Relaxed structures from a DFT study of the I2 stacking fault on (0001) in a random wurtzite Ga0.75Sc0.25N alloy

They can include metastable forms and reference structures, such as a clean host or a free molecule. Learned potentials proposed many of the starting structures, and made any amorphous part.

The alloy (54 Ga, 72 N and 18 Sc atoms), relaxed in r2SCAN:
144
Lattice="9.8186 -5.6688 0 0 11.3376 0 -1.6364 -0.9448 15.7054" pbc="T T T"
Ga 3.225 0.01 0.256
Sc 6.582 -0.007 0.303
Ga 1.599 2.844 0.27
Sc 4.918 2.85 0.272
Ga 8.214 2.838 0.285
Ga 9.784 5.631 0.292
Ga 0.034 5.667 0.314
Ga 3.243 5.724 0.278
Ga 6.582 5.667 0.311
Ga 1.573 8.493 0.284
Sc 4.912 8.457 0.275
Ga 8.231 -2.885 0.353
N 3.35 0.052 2.219
N 1.578 2.911 2.237
N 3.288 5.839 2.241
N 1.536 8.5 2.238
N -0.116 -0.093 2.251
N 5.001 2.789 2.331
N 8.164 2.811 2.26
N 6.536 5.632 2.301
N -0.008 5.707 2.307
N 5.013 -2.866 2.357
N 8.178 -2.863 2.378
N 6.559 -0.019 2.391
Ga 8.155 -4.801 2.94
Sc 3.274 -1.896 2.934
Sc 1.589 0.931 2.869
Ga 8.157 0.968 2.931
Ga -0.01 3.818 2.874
Ga 6.578 3.751 2.931
Sc 3.31 3.864 2.896
Ga 4.951 6.625 2.949
Ga 1.644 6.673 2.896
Ga -0.057 9.398 2.91
Ga 6.552 -1.877 2.995
Ga 4.933 0.946 2.957
N 0.053 3.809 4.811
N 8.207 -4.893 4.926
N 1.64 0.827 4.935
N 4.842 0.983 4.926
N 8.073 1.021 4.875
N 6.552 3.753 4.892
N 3.381 3.858 4.945
N 4.953 6.631 4.934
N 1.771 6.697 4.854
N 0.003 9.368 4.889
N 3.25 -1.867 4.996
N 6.436 -1.798 4.985
Sc 8.192 -2.851 5.418
Ga 0.047 -0.122 5.539
Ga 6.482 0.105 5.535
Ga 8.162 2.852 5.536
Ga 6.535 5.595 5.518
Sc 0.015 5.746 5.474
Ga 4.849 -2.82 5.553
Ga 3.277 -0.017 5.593
Sc 1.692 2.82 5.555
Ga 4.933 2.859 5.553
Ga 3.309 5.707 5.553
Ga 1.656 8.511 5.566
N 4.778 -2.818 7.499
N 8.293 -2.788 7.495
N 0.155 -0.117 7.507
N 6.535 0.196 7.505
N 8.198 2.848 7.495
N 4.886 2.861 7.524
N 6.505 5.54 7.457
N 3.15 5.608 7.51
N 1.637 8.469 7.531
N 3.299 0.005 7.551
N 1.66 2.824 7.622
N -0.01 5.695 7.556
Sc 8.223 -4.797 8.029
Sc 6.518 -1.822 8.011
Ga 4.878 1.012 8.147
Ga 8.208 0.998 8.149
Ga 6.551 3.721 8.141
Ga 0.022 9.376 8.142
Ga 3.219 -1.869 8.181
Ga 1.685 0.937 8.158
Ga 0.057 3.825 8.171
Ga 3.265 3.775 8.193
Ga 1.607 6.605 8.166
Sc 4.859 6.571 8.179
N 8.123 -4.808 10.087
N 6.454 -1.904 10.074
N 1.686 1.01 10.101
N 4.822 1.037 10.089
N 8.268 0.971 10.1
N 6.567 3.735 10.107
N 0.087 3.847 10.115
N 1.658 6.613 10.121
N -0.002 9.317 10.085
N 3.23 -1.864 10.19
N 3.298 3.82 10.187
N 4.91 6.596 10.299
Sc 8.174 -2.849 10.725
Sc 0.02 -0.06 10.747
Sc 6.522 0.039 10.741
Ga 3.265 0.091 10.749
Ga 1.649 2.859 10.742
Ga 4.895 -2.81 10.769
Ga 8.202 2.799 10.77
Ga 4.928 2.862 10.753
Ga 6.574 5.592 10.772
Ga 0.034 5.69 10.757
Ga 3.234 5.694 10.791
Ga 1.598 8.453 10.756
N 4.999 -2.732 12.724
N 3.274 0.189 12.707
N 1.509 2.797 12.708
N 5.024 2.824 12.701
N 8.195 2.782 12.747
N -0.055 5.632 12.726
N 6.701 5.559 12.717
N 3.153 5.757 12.727
N 1.498 8.449 12.703
N 8.186 -2.882 12.824
N 0.009 -0.05 12.826
N 6.572 -0.025 12.823
Sc 3.219 -1.824 13.254
Sc 3.246 3.786 13.301
Sc 4.985 6.61 13.259
Ga 8.222 -4.766 13.428
Ga 6.611 -1.895 13.432
Ga 8.181 0.92 13.397
Ga 1.586 0.965 13.374
Ga 4.964 0.98 13.356
Ga 6.608 3.73 13.378
Ga -0.039 3.77 13.387
Ga 1.523 6.614 13.361
Ga -0.044 9.412 13.407
N 3.199 -1.852 15.329
N 1.541 0.928 15.335
N 4.998 0.995 15.303
N 1.508 6.604 15.317
N 8.187 -4.769 15.407
N 6.657 -1.975 15.407
N 8.171 0.923 15.365
N 0.011 3.784 15.37
N 6.549 3.754 15.352
N 3.265 3.901 15.392
N 5.03 6.569 15.37
N -0.043 9.425 15.381

The alloy (54 Ga, 72 N and 18 Sc atoms), relaxed in r2SCAN:
144
Lattice="9.8186 -5.6688 0 0 11.3376 0 0 1.8896 15.7051" pbc="T T T"
Ga 4.888 -2.779 0.271
Ga 8.211 -2.836 0.319
Ga 3.202 0.002 0.283
Sc 6.551 -0.032 0.283
Ga 1.598 2.808 0.287
Ga 4.871 2.844 0.272
Sc 8.229 2.82 0.29
Ga 0.055 5.624 0.342
Ga 3.238 5.678 0.275
Sc 6.567 5.688 0.256
Ga 1.673 8.499 0.325
Ga 0.029 11.339 0.289
N 3.16 -0.003 2.236
N 1.519 2.746 2.249
N 4.996 2.868 2.231
N 3.206 5.739 2.242
N 4.923 8.662 2.241
N 8.167 -2.867 2.306
N 6.641 5.623 2.319
N 9.795 5.645 2.263
N 1.626 8.538 2.314
N 6.652 -0.032 2.36
N 9.812 -0.028 2.366
N 8.197 2.813 2.381
Ga 9.79 -1.963 2.938
Ga 1.572 0.898 2.91
Sc 4.906 0.924 2.937
Sc 3.231 3.758 2.868
Ga 9.791 3.802 2.931
Ga 1.622 6.648 2.877
Ga 8.212 6.586 2.932
Sc 4.946 6.689 2.891
Ga 3.278 9.505 2.891
Ga 6.582 -1.881 2.951
Ga 8.191 0.958 2.995
Ga 6.574 3.779 2.953
N 1.683 6.641 4.814
N 3.407 9.532 4.85
N 6.587 -1.872 4.936
N 1.637 0.865 4.888
N 0.023 3.612 4.924
N 3.275 3.66 4.932
N 6.48 3.819 4.923
N 9.708 3.856 4.875
N 8.187 6.588 4.894
N 5.018 6.691 4.941
N 4.885 0.965 4.998
N 8.073 1.037 4.984
Sc 0.006 5.652 5.426
Ga 8.171 -2.908 5.519
Ga 1.68 2.712 5.537
Ga 8.119 2.94 5.535
Ga 9.797 5.686 5.538
Ga 4.943 8.539 5.55
Sc 1.65 8.581 5.47
Ga 3.289 0.006 5.564
Ga 6.486 0.015 5.553
Ga 4.915 2.818 5.587
Sc 3.326 5.653 5.551
Ga 6.569 5.693 5.554
N 8.142 -2.963 7.459
N 3.271 -0.037 7.529
N 6.416 0.019 7.499
N 1.79 2.716 7.502
N 4.936 2.84 7.546
N 8.172 3.033 7.503
N 0.106 5.714 7.505
N 6.523 5.695 7.526
N 4.785 8.439 7.508
N 0.015 11.349 7.499
N 3.294 5.658 7.619
N 1.627 8.53 7.553
Sc 8.152 1.018 8.017
Sc 0.042 3.703 8.034
Ga 1.659 0.873 8.142
Ga 6.515 3.845 8.148
Ga 8.187 6.555 8.144
Sc 6.492 -1.931 8.175
Ga 4.852 0.966 8.173
Ga 3.32 3.768 8.151
Ga 4.9 6.606 8.193
Ga 1.694 6.662 8.169
Ga 3.244 9.436 8.166
Ga 0.026 9.497 8.152
N 9.763 -1.976 10.093
N 1.641 0.816 10.085
N 8.092 0.946 10.079
N 3.318 3.837 10.091
N 6.46 3.865 10.092
N 8.205 6.572 10.111
N 1.726 6.684 10.112
N 3.3 9.444 10.122
N 0.091 9.465 10.106
N 4.86 0.972 10.177
N 4.933 6.646 10.189
N 6.538 -1.899 10.296
Sc 9.811 -0.01 10.715
Ga 4.895 2.919 10.742
Ga 3.276 5.682 10.733
Ga 8.201 -2.9 10.768
Ga 3.24 -0.055 10.756
Ga 6.526 0.041 10.757
Sc 1.659 2.773 10.761
Sc 8.16 2.882 10.768
Ga 6.566 5.692 10.753
Ga 1.684 8.522 10.767
Ga 4.872 8.519 10.794
Ga 0.029 11.297 10.762
N 8.313 -2.917 12.712
N 3.144 -0.07 12.703
N 6.627 0.144 12.705
N 4.896 3.014 12.697
N 3.118 5.604 12.691
N 6.67 5.656 12.703
N 1.618 8.458 12.744
N 4.799 8.559 12.734
N 0.032 11.276 12.732
N 9.814 -0.035 12.81
N 1.652 2.782 12.849
N 8.211 2.845 12.863
Sc 6.587 -1.841 13.251
Sc 4.84 1.008 13.272
Sc 4.857 6.567 13.281
Ga 8.271 6.58 13.336
Ga 1.601 0.897 13.407
Ga 8.248 0.961 13.421
Ga 0.032 3.747 13.411
Ga 3.231 3.796 13.402
Ga 6.562 3.819 13.367
Ga 1.593 6.588 13.396
Ga 0.045 9.416 13.412
Ga 3.201 9.442 13.392
N 6.468 3.83 15.315
N 8.287 6.644 15.288
N 9.811 -1.912 15.377
N 6.547 -1.761 15.365
N 8.299 0.901 15.385
N 4.792 0.953 15.353
N 3.236 3.779 15.38
N 1.644 6.581 15.382
N 4.816 6.593 15.362
N 0.13 9.366 15.385
N 3.278 9.453 15.371
N 1.617 12.249 15.372

The alloy (54 Ga, 72 N and 18 Sc atoms), relaxed in r2SCAN:
144
Lattice="9.8186 -5.6688 0 0 11.3376 0 1.6364 -0.9448 15.7079" pbc="T T T"
Sc 8.198 2.851 0.232
Sc 8.19 -2.873 0.279
Ga 0.032 -0.003 0.31
Ga 3.229 -0.026 0.304
Ga 6.506 0.016 0.271
Ga 1.687 2.795 0.336
Ga 4.875 2.837 0.3
Sc 0.046 5.662 0.294
Ga 3.306 5.672 0.325
Ga 6.534 5.73 0.277
Ga 1.669 8.507 0.297
Ga 4.85 8.496 0.275
N 6.636 0.048 2.229
N 6.574 5.829 2.243
N 4.801 8.49 2.235
N 3.142 -0.089 2.259
N 8.276 2.793 2.298
N 4.845 2.89 2.264
N 9.8 5.636 2.296
N 3.258 5.705 2.315
N 1.615 8.479 2.267
N 8.29 -2.864 2.358
N 9.836 -0.016 2.383
N 1.627 2.809 2.362
Sc 6.544 -1.905 2.928
Ga 1.6 0.873 2.94
Sc 4.863 0.912 2.875
Ga 8.213 0.952 2.95
Ga 3.257 3.814 2.876
Ga 9.847 3.753 2.926
Sc 6.584 3.854 2.89
Ga 1.61 6.637 2.937
Ga 4.919 6.664 2.89
Ga 3.213 9.397 2.91
Ga 8.223 -4.711 2.954
Ga 9.826 -1.872 2.994
N 3.317 3.808 4.813
N 5.044 6.692 4.849
N 8.226 -4.706 4.937
N 1.657 0.779 4.925
N 4.91 0.823 4.938
N 8.119 0.987 4.92
N 9.823 3.755 4.888
N 6.657 3.856 4.939
N 1.526 6.69 4.881
N 3.274 9.367 4.889
N 6.523 -1.87 4.99
N 9.709 -1.796 4.984
Sc 1.641 2.818 5.426
Ga 3.314 -0.123 5.539
Ga 9.755 0.106 5.539
Sc 4.962 2.818 5.544
Ga 9.807 5.595 5.52
Sc 3.287 5.745 5.474
Ga 6.582 5.705 5.549
Ga 1.614 8.522 5.538
Ga 4.927 -2.83 5.558
Ga 8.123 -2.819 5.551
Ga 6.553 -0.017 5.584
Ga 8.207 2.859 5.552
N 8.052 -2.818 7.497
N 3.423 -0.118 7.506
N 6.573 0.005 7.541
N 9.807 0.196 7.51
N 1.743 2.879 7.502
N 8.161 2.86 7.522
N 9.778 5.541 7.46
N 6.42 5.604 7.506
N 1.65 8.518 7.5
N 4.906 8.465 7.521
N 4.929 2.822 7.612
N 3.261 5.692 7.558
Sc 9.789 -1.822 8.018
Sc 1.676 0.873 8.039
Ga 4.958 0.934 8.148
Ga 8.147 1.012 8.147
Ga 9.82 3.723 8.145
Ga 3.298 9.375 8.143
Ga 6.487 -1.87 8.166
Ga 3.33 3.822 8.173
Ga 6.536 3.768 8.184
Ga 4.879 6.604 8.163
Sc 8.127 6.569 8.177
Ga 1.663 6.666 8.152
N 9.727 -1.899 10.082
N 1.581 0.867 10.1
N 4.962 1.002 10.088
N 8.089 1.036 10.091
N 9.835 3.743 10.114
N 3.364 3.84 10.119
N 1.729 6.643 10.108
N 4.933 6.612 10.118
N 3.284 9.317 10.087
N 6.495 -1.866 10.163
N 6.573 3.803 10.172
N 8.169 6.592 10.3
Ga 8.15 -2.804 10.747
Sc 3.303 -0.059 10.748
Ga 6.533 0.072 10.743
Sc 9.792 0.052 10.739
Sc 1.626 2.827 10.739
Ga 4.928 2.844 10.738
Ga 8.199 2.859 10.764
Ga 9.84 5.608 10.774
Ga 3.319 5.685 10.758
Ga 6.495 5.667 10.78
Ga 4.884 8.449 10.766
Ga 1.66 8.481 10.759
N 9.962 -5.73 12.723
N 8.242 -2.719 12.689
N 6.538 0.155 12.698
N 4.791 2.762 12.698
N 8.303 2.825 12.722
N 3.241 5.623 12.732
N 6.403 5.689 12.71
N 4.799 8.434 12.723
N 1.655 8.486 12.729
N 3.315 -0.051 12.828
N 9.834 0.032 12.823
N 1.626 2.817 12.849
Sc 8.185 -4.719 13.22
Sc 6.5 -1.835 13.329
Sc 6.515 3.736 13.344
Ga 9.83 -1.847 13.389
Ga 1.709 0.911 13.412
Ga 4.885 0.949 13.409
Ga 8.188 0.971 13.372
Ga 3.264 3.745 13.393
Ga 9.888 3.781 13.368
Ga 1.669 6.619 13.354
Ga 4.825 6.59 13.386
Ga 3.245 9.411 13.405
N 9.741 -1.844 15.34
N 8.076 0.929 15.332
N 9.826 3.907 15.343
N 8.076 6.615 15.323
N 1.746 6.656 15.299
N 6.502 -1.889 15.432
N 1.756 0.895 15.375
N 4.919 0.916 15.394
N 3.396 3.702 15.373
N 6.561 3.782 15.444
N 4.886 6.593 15.357
N 3.267 9.421 15.371

The alloy (54 Ga, 72 N and 18 Sc atoms), relaxed in r2SCAN:
144
Lattice="9.8186 -5.6688 0 0 11.3376 0 0 -1.8896 15.7" pbc="T T T"
Sc 6.539 -1.925 0.244
Sc 8.224 0.957 0.183
Sc 6.573 3.846 0.213
Ga 8.232 -4.732 0.32
Ga 1.608 0.952 0.271
Ga 4.85 0.95 0.277
Ga 0.027 3.761 0.296
Ga 3.203 3.798 0.28
Ga 1.673 6.613 0.299
Ga 4.887 6.567 0.274
Ga 3.228 9.42 0.266
Ga 0.08 9.476 0.318
N 3.182 -2 2.216
N 4.968 0.919 2.239
N 1.525 0.989 2.24
N 3.169 3.812 2.234
N 4.926 6.484 2.241
N 8.197 -4.694 2.325
N 9.788 -1.866 2.276
N 6.608 -1.84 2.324
N 8.188 0.973 2.295
N 6.688 3.847 2.29
N 1.619 6.584 2.276
N 0.022 9.44 2.291
Ga 1.588 2.856 2.848
Ga 9.803 -5.696 2.924
Sc 4.908 -2.887 2.925
Ga 8.182 -2.792 2.943
Sc 3.232 -0.044 2.869
Ga 6.577 0.028 2.925
Ga 9.784 0.012 2.897
Ga 8.225 2.834 2.923
Sc 4.95 2.894 2.881
Ga 3.266 5.658 2.884
Ga 6.589 5.677 2.937
Ga 1.606 8.444 2.913
N 1.671 2.844 4.801
N 8.083 -2.741 4.948
N 0.028 -0.144 4.924
N 3.278 -0.119 4.942
N 6.487 0.053 4.909
N 9.715 0.056 4.857
N 8.188 2.813 4.891
N 5.008 2.904 4.945
N 3.386 5.728 4.853
N 6.583 5.703 4.931
N 1.642 8.42 4.892
N 4.888 -2.823 4.996
Sc 9.815 -3.787 5.475
Ga 1.681 -1.068 5.537
Ga 8.115 -0.841 5.528
Ga 9.795 1.894 5.525
Ga 8.173 4.658 5.51
Sc 1.64 4.782 5.499
Ga 4.943 4.757 5.546
Ga 6.498 -3.753 5.558
Ga 4.923 -0.963 5.581
Sc 3.322 1.869 5.571
Ga 6.569 1.918 5.558
Ga 3.294 7.552 5.561
N 6.425 -3.754 7.504
N 1.789 -1.064 7.503
N 4.942 -0.939 7.547
N 8.169 -0.75 7.499
N 0.092 1.943 7.547
N 6.522 1.914 7.53
N 8.14 4.594 7.454
N 4.786 4.658 7.51
N 3.277 7.519 7.527
N 0.014 7.566 7.494
N 3.291 1.879 7.634
N 1.622 4.749 7.573
Sc 0.039 -0.082 8.036
Sc 8.141 -2.75 8.061
Ga 8.185 2.775 8.14
Ga 1.661 8.428 8.135
Ga 4.856 -2.815 8.176
Ga 3.321 -0.016 8.151
Ga 6.518 0.068 8.158
Ga 4.904 2.825 8.198
Ga 1.694 2.884 8.186
Sc 6.494 5.628 8.171
Ga 0.017 5.719 8.157
Ga 3.246 5.659 8.165
N 9.763 -5.759 10.09
N 8.075 -2.825 10.126
N 3.322 0.057 10.09
N 6.468 0.09 10.109
N 8.2 2.793 10.111
N 1.729 2.91 10.122
N 0.08 5.69 10.112
N 3.297 5.671 10.117
N 1.645 8.375 10.079
N 4.865 -2.81 10.185
N 4.938 2.861 10.196
N 6.541 5.654 10.294
Sc 9.812 -3.791 10.706
Ga 4.896 -0.862 10.744
Ga 3.278 1.901 10.735
Ga 6.513 -3.758 10.791
Sc 1.661 -1.005 10.758
Sc 8.161 -0.888 10.81
Ga 6.571 1.918 10.781
Ga 4.867 4.739 10.78
Ga 8.205 4.655 10.767
Ga 1.681 4.752 10.762
Ga 0.029 7.532 10.754
Ga 3.241 7.507 10.761
N 4.89 -0.761 12.696
N 3.107 1.83 12.69
N 8.334 4.637 12.706
N 1.606 4.697 12.732
N 4.778 4.775 12.706
N 0.042 7.531 12.716
N 3.147 7.495 12.711
N 9.816 -3.811 12.79
N 6.61 -3.69 12.759
N 1.655 -0.981 12.841
N 6.678 1.891 12.758
N 8.214 -0.922 12.913
Sc 4.84 -2.763 13.292
Sc 4.836 2.802 13.278
Sc 6.584 5.628 13.261
Ga 8.241 -2.84 13.391
Ga 0.037 -0.019 13.408
Ga 3.227 0.027 13.404
Ga 6.541 0.032 13.38
Ga 1.582 2.83 13.379
Ga 8.302 2.817 13.374
Ga 0.061 5.697 13.399
Ga 3.198 5.66 13.382
Ga 1.612 8.48 13.407
N 8.272 -2.911 15.325
N 6.436 -0.025 15.316
N 4.782 2.846 15.343
N 1.608 2.854 15.349
N 8.351 2.88 15.328
N 3.285 5.659 15.348
N 0.151 5.756 15.346
N 4.795 -2.8 15.362
N 0.004 0.008 15.372
N 3.227 0.026 15.377
N 6.558 5.513 15.362
N 1.655 8.524 15.366

The alloy (54 Ga, 72 N and 18 Sc atoms), relaxed in r2SCAN:
144
Lattice="9.8186 -5.6688 0 0 11.3376 0 1.6364 0.9448 15.6935" pbc="T T T"
Sc 6.523 -1.99 0.234
Sc 8.239 0.955 0.166
Sc 6.553 3.815 0.206
Ga 8.269 -4.735 0.273
Ga 1.648 0.947 0.299
Ga 4.813 0.927 0.27
Ga 0.045 3.76 0.33
Ga 3.188 3.8 0.298
Ga 1.663 6.638 0.298
Ga 4.855 6.605 0.267
Ga 3.242 9.445 0.313
Ga 0.075 9.484 0.309
N 4.816 0.859 2.221
N 4.804 6.659 2.231
N 8.336 6.674 2.238
N 6.57 -2.019 2.311
N 9.831 -1.86 2.329
N 1.655 0.936 2.28
N 8.254 1.009 2.273
N 3.142 3.829 2.258
N 6.61 3.767 2.28
N 9.835 3.807 2.273
N 1.603 6.645 2.273
N 3.246 9.423 2.291
Ga 3.223 5.701 2.847
Ga 8.234 -2.838 2.939
Ga 3.24 -0.05 2.912
Sc 6.556 -0.031 2.915
Ga 9.813 0.047 2.927
Ga 1.612 2.801 2.93
Sc 4.862 2.811 2.884
Ga 8.221 2.86 2.922
Sc 6.592 5.749 2.878
Ga 9.864 5.671 2.904
Ga 1.602 8.516 2.901
Ga 4.893 8.498 2.908
N 3.307 5.68 4.801
N 8.227 -2.814 4.933
N 3.277 -0.081 4.892
N 9.715 0.091 4.934
N 1.662 2.685 4.929
N 8.132 2.882 4.906
N 9.82 5.644 4.875
N 6.652 5.749 4.941
N 1.524 8.56 4.856
N 5.013 8.558 4.874
N 6.529 0.014 4.99
N 4.912 2.719 4.956
Ga 9.81 -3.853 5.515
Ga 8.135 -0.925 5.55
Ga 3.317 1.767 5.542
Ga 9.752 1.986 5.53
Sc 1.631 4.715 5.467
Sc 3.267 7.616 5.506
Ga 1.611 10.398 5.521
Ga 4.932 -0.948 5.558
Ga 6.562 1.872 5.581
Sc 4.964 4.711 5.568
Ga 8.206 4.75 5.553
Ga 6.581 7.595 5.553
N 9.776 -3.914 7.458
N 4.915 -0.982 7.524
N 8.064 -0.924 7.499
N 3.426 1.771 7.507
N 6.582 1.895 7.547
N 9.806 2.08 7.5
N 8.159 4.745 7.526
N 1.727 4.779 7.54
N 6.426 7.494 7.515
N 1.649 10.399 7.491
N 4.928 4.716 7.631
N 3.257 7.584 7.579
Sc 1.675 2.754 8.032
Ga 3.297 -0.076 8.13
Sc 9.778 0.082 8.064
Ga 4.96 2.82 8.148
Ga 9.821 5.606 8.143
Sc 8.133 -2.876 8.179
Ga 6.496 0.018 8.173
Ga 8.157 2.9 8.159
Ga 3.33 5.717 8.185
Ga 6.542 5.659 8.197
Ga 4.883 8.495 8.162
Ga 1.651 8.553 8.16
N 3.28 -0.13 10.072
N 9.713 0.008 10.13
N 1.582 2.748 10.086
N 4.961 2.893 10.088
N 8.108 2.923 10.112
N 9.834 5.624 10.115
N 3.364 5.742 10.121
N 1.712 8.523 10.115
N 4.932 8.505 10.114
N 6.504 0.022 10.182
N 6.575 5.694 10.192
N 8.177 -2.852 10.307
Sc 3.3 1.828 10.748
Ga 6.534 1.971 10.741
Sc 1.631 4.712 10.712
Ga 4.915 4.738 10.735
Ga 9.849 -3.851 10.768
Ga 4.877 -0.995 10.754
Ga 8.152 -0.923 10.794
Sc 9.796 1.942 10.821
Ga 8.203 4.75 10.786
Ga 3.317 7.585 10.759
Ga 6.497 7.569 10.78
Ga 1.667 10.367 10.752
N 9.987 -3.869 12.707
N 4.782 -1.002 12.7
N 6.524 2.07 12.691
N 4.744 4.672 12.689
N 3.241 7.534 12.727
N 6.399 7.606 12.706
N 1.682 10.369 12.712
N 8.25 -0.86 12.764
N 3.3 1.85 12.829
N 1.636 4.695 12.797
N 8.303 4.722 12.767
N 9.847 1.902 12.931
Sc 8.221 -2.889 13.229
Sc 6.477 0.066 13.287
Sc 6.464 5.644 13.3
Ga 3.254 -0.021 13.412
Ga 9.877 -0.019 13.414
Ga 1.694 2.817 13.408
Ga 4.863 2.866 13.393
Ga 8.168 2.856 13.386
Ga 9.936 5.646 13.368
Ga 3.218 5.671 13.384
Ga 1.698 8.536 13.388
Ga 4.825 8.509 13.378
N 8.057 2.78 15.323
N 9.976 5.699 15.317
N 8.198 8.302 15.319
N 4.902 8.528 15.343
N 1.787 8.604 15.325
N 9.902 -0.104 15.36
N 3.302 0.024 15.378
N 6.437 0.017 15.352
N 1.684 2.846 15.371
N 4.864 2.873 15.358
N 3.241 5.705 15.356
N 6.404 5.696 15.376

The alloy (54 Ga, 72 N and 18 Sc atoms), relaxed in r2SCAN:
144
Lattice="9.8186 -5.6688 0 0 11.3376 0 -1.6364 0.9448 15.7058" pbc="T T T"
Ga 1.623 0.909 0.244
Sc 8.206 0.959 0.19
Sc 6.535 3.836 0.248
Ga 8.235 -4.744 0.29
Sc 6.529 -1.934 0.321
Ga 4.859 0.978 0.298
Ga 0.008 3.755 0.272
Ga 3.24 3.781 0.278
Ga 1.657 6.628 0.261
Ga 4.921 6.628 0.265
Ga 3.258 9.414 0.288
Ga 0.067 9.461 0.307
N 1.558 0.832 2.199
N 3.328 3.736 2.237
N -0.107 3.821 2.241
N 1.548 6.642 2.217
N 5.048 6.688 2.238
N 3.291 9.303 2.246
N 8.207 -4.733 2.277
N 4.978 1.014 2.263
N 8.144 0.981 2.314
N 6.552 3.816 2.333
N -0.014 9.42 2.284
N 6.557 -1.85 2.438
Ga -0.045 5.694 2.843
Ga 8.173 -2.865 2.946
Sc 3.287 -0.052 2.889
Sc 1.596 2.783 2.872
Ga 4.939 2.861 2.927
Ga 8.151 2.853 2.922
Sc 3.322 5.719 2.859
Ga 6.586 5.687 2.917
Ga 1.63 8.485 2.886
Ga -0.024 11.283 2.906
Ga 4.945 -2.838 2.961
Ga 6.539 0.063 2.962
N 0.037 5.675 4.798
N 8.219 -2.985 4.941
N 4.934 -2.814 4.947
N 1.641 2.714 4.945
N 4.848 2.884 4.906
N 8.079 2.901 4.878
N 3.374 5.738 4.924
N 6.545 5.659 4.885
N 1.745 8.557 4.852
N 0.007 11.258 4.887
N 3.251 0.011 4.968
N 6.427 0.111 4.963
Ga 1.657 -0.952 5.548
Sc 8.17 -0.948 5.46
Ga 0.049 1.765 5.547
Ga 6.477 2.003 5.54
Ga 8.158 4.74 5.525
Ga 6.536 7.497 5.52
Sc 0.001 7.613 5.504
Ga 3.297 7.583 5.55
Ga 4.852 -0.921 5.555
Ga 3.285 1.867 5.576
Sc 1.688 4.702 5.565
Ga 4.93 4.754 5.552
N 4.782 -0.921 7.499
N 8.274 -0.889 7.532
N 0.155 1.77 7.511
N 3.305 1.894 7.541
N 6.53 2.09 7.509
N 8.195 4.737 7.494
N 4.883 4.75 7.524
N 6.504 7.431 7.461
N 3.144 7.488 7.511
N 1.638 10.353 7.517
N 1.653 4.713 7.63
N -0.016 7.583 7.577
Sc 8.223 -2.911 8.034
Sc 6.502 0.084 8.049
Ga 6.547 5.611 8.141
Ga 0.026 11.262 8.136
Ga 3.215 0.02 8.17
Ga 1.686 2.819 8.152
Ga 4.877 2.904 8.156
Ga 8.2 2.889 8.158
Ga 0.055 5.716 8.186
Ga 3.263 5.658 8.198
Ga 1.607 8.495 8.165
Sc 4.853 8.462 8.169
N 8.128 -2.921 10.091
N 6.441 0.006 10.114
N 1.686 2.891 10.093
N 4.827 2.925 10.106
N 8.264 2.856 10.114
N 6.562 5.626 10.11
N 0.09 5.74 10.124
N 1.661 8.506 10.118
N 0.011 11.208 10.079
N 3.226 0.025 10.172
N 3.3 5.696 10.193
N 4.905 8.488 10.291
Sc 8.172 -0.955 10.715
Ga 3.259 1.966 10.743
Ga 1.642 4.736 10.738
Ga 4.874 -0.919 10.778
Sc 0.025 1.828 10.756
Sc 6.521 1.944 10.797
Ga 8.211 4.698 10.752
Ga 4.931 4.752 10.778
Ga 6.569 7.488 10.765
Ga 0.045 7.584 10.763
Ga 3.231 7.573 10.778
Ga 1.61 10.343 10.761
N 4.968 -0.844 12.738
N 3.256 2.063 12.694
N 1.479 4.664 12.696
N 5.035 4.723 12.75
N 8.221 4.696 12.714
N -0.028 7.528 12.737
N 6.7 7.465 12.707
N 3.146 7.612 12.704
N 1.526 10.332 12.711
N 8.177 -0.976 12.805
N 0.023 1.843 12.843
N 6.57 1.907 12.9
Sc 4.955 -2.859 13.244
Sc 3.214 0.072 13.324
Sc 3.205 5.648 13.289
Ga 8.224 -2.861 13.405
Ga 6.59 -0.005 13.396
Ga 1.597 2.855 13.397
Ga 4.903 2.867 13.374
Ga 8.232 2.858 13.383
Ga 6.656 5.643 13.376
Ga -0.048 5.658 13.389
Ga 1.567 8.497 13.378
Ga -0.019 11.298 13.404
N 6.604 -0.08 15.334
N 4.797 2.82 15.308
N 6.689 5.692 15.336
N 4.947 8.378 15.334
N 1.654 8.502 15.346
N -1.51 8.582 15.323
N 8.201 -2.843 15.368
N 3.182 0.048 15.406
N 1.598 2.851 15.368
N -0.016 5.675 15.371
N 3.152 5.727 15.358
N 0.029 11.319 15.364
